Computed properties of CaMgPH (P4/nmm)

CaMgPH was built from BaMgBiH (P4/nmm; itself a constructed crystal) by replacing Ba by Ca, then replacing Bi by P.

Structure relaxed by HSE06 in our DFT code. Relaxed separately: r2SCAN (our DFT code), LDA+SOC (our DFT code) and the machine-learned potential PET-OMAD-S.

Computing times, on virtual CPUs of a shared AMD EPYC server
Method | k-points | One run
HSE06 (our DFT code) | 6×6×3 | 37 s on 2 CPUs
r2SCAN (our DFT code) | 6×6×3 | 18 s on 1 CPU
LDA+SOC (our DFT code) | 6×6×3 | 24 s on 1 CPU
mBJ (VASP) | 6×6×3 | not given
rMGGAC (VASP) | 6×6×3 | not given
TPSSh (VASP) | 4×4×2 | not given
PET-OMAD-S | n/a | under 1 s on 1 CPU
One run is the wall time to compute the 8-atom cell from scratch, at fixed geometry with those k-points, plus any analysis of its bands, orbitals and charges, which differs between methods. Semilocal runs correct the energies, forces and stresses of TPSSh (VASP) for a coarse k-mesh, and a single run's time leaves them out.

The formation energy's elemental references include orthorhombic P.

The crystal is tetragonal (P4/nmm). Its primitive cell in extended XYZ format, in Å:
8
Lattice="4.0771 0 0 0 4.0771 0 0 0 8.4096" pbc="T T T"
H 0 0 4.205
H 2.039 2.039 4.205
Mg 0 0 0
Mg 2.039 2.039 0
Ca 2.039 0 3.059
Ca 0 2.039 5.351
P 2.039 0 6.858
P 0 2.039 1.552

Ca has 4 H at 2.34 Å.

Property | Method and value
Band gap (eV) | HSE06 gives 1.79, r2SCAN gives 1.53, LDA+SOC gives 0.76
Formation energy (eV/atom) | HSE06 gives −0.838, r2SCAN gives −0.896, LDA+SOC gives −0.855, PET-OMAD-S gives −0.785
Volume per atom (Å³) | HSE06 gives 17.47, r2SCAN gives 17.48, LDA+SOC gives 16.14, PET-OMAD-S gives 16.76
Bulk modulus (GPa) | LDA+SOC gives 52, PET-OMAD-S gives 46
Harmonic-mean electron mass (m_e) | r2SCAN gives 0.414, LDA+SOC gives 0.391
Harmonic-mean hole mass (m_e) | r2SCAN gives 0.86, LDA+SOC gives 0.84
Shear modulus (GPa) | LDA+SOC gives 35, PET-OMAD-S gives 30

In HSE06 the gap is indirect.

At 0 K, HSE06 finds no imaginary vibration at the zone centre.